Relaxed structures from a DFT study of the etch step (*Si)GeCl3 → *SiCl + GeCl2(g) (GeCl2 leaving) on Si(111), with one H on each top Si atom

They can include metastable forms, forms that only their symmetry keeps from distorting, and reference structures, such as a clean host or a free molecule. Many lattices were held, and may come from another functional. Learned potentials proposed many of the starting structures, and made any amorphous part.

A slab (3 Cl, 1 Ge, 17 H and 54 Si atoms), relaxed in r2SCAN+rVV10 with the first 27 atoms held:
75
Lattice="11.531 0 0 -5.7655 9.9861 0 0 0 27.5" pbc="T T F"
H 1.922 1.11 6
H 5.765 1.11 6
H 9.609 1.11 6
H 0 4.438 6
H 3.844 4.438 6
H 7.687 4.438 6
H -1.922 7.767 6
H 1.922 7.767 6
H 5.766 7.767 6
Si 1.922 1.11 7.496
Si 5.765 1.11 7.496
Si 9.609 1.11 7.496
Si 0 4.438 7.496
Si 3.844 4.438 7.496
Si 7.687 4.438 7.496
Si -1.922 7.767 7.496
Si 1.922 7.767 7.496
Si 5.766 7.767 7.496
Si 0 0 8.28
Si 3.844 0 8.28
Si 7.687 0 8.28
Si -1.922 3.329 8.28
Si 1.922 3.329 8.28
Si 5.766 3.329 8.28
Si -3.844 6.657 8.28
Si 0 6.657 8.28
Si 3.844 6.657 8.28
Si 3.843 -0.001 10.63
Si -1.922 3.328 10.627
Si 1.922 3.325 10.627
Si 5.766 3.325 10.629
Si -3.841 6.658 10.629
Si -0.006 6.657 10.625
Si 3.845 6.658 10.627
Si -5.764 9.984 10.627
Si 1.922 9.984 10.628
Si -0.001 2.217 11.411
Si 3.845 2.219 11.42
Si 7.69 2.217 11.412
Si -1.923 5.544 11.42
Si 1.921 5.547 11.399
Si 5.767 5.546 11.407
Si -3.843 8.876 11.418
Si 0.001 8.874 11.412
Si 3.846 8.876 11.414
Si 1.907 5.553 13.746
Si 0.002 2.216 13.759
Si 3.843 2.196 13.78
Si 7.692 2.215 13.76
Si -1.919 5.546 13.773
Si 5.783 5.555 13.76
Si -3.84 8.875 13.769
Si 0.002 8.867 13.76
Si 3.847 8.874 13.765
Si 1.911 1.104 14.542
Si 5.781 1.096 14.523
Si 9.613 1.107 14.524
Si 0.002 4.429 14.532
Si 3.843 4.441 14.457
Si 7.692 4.429 14.533
Si -1.92 7.765 14.535
Si 1.927 7.765 14.527
Si 5.768 7.769 14.535
H 1.896 1.107 16.033
H 5.802 1.076 16.014
H 9.613 1.11 16.019
H 0.018 4.429 16.025
H 7.683 4.428 16.028
H -1.915 7.769 16.028
H 1.925 7.752 16.02
H 5.769 7.761 16.029
Cl 3.757 4.558 16.57
Cl 3.868 1.283 18.333
Ge 5.375 2.9 18.318
Cl 4.587 4.139 19.948
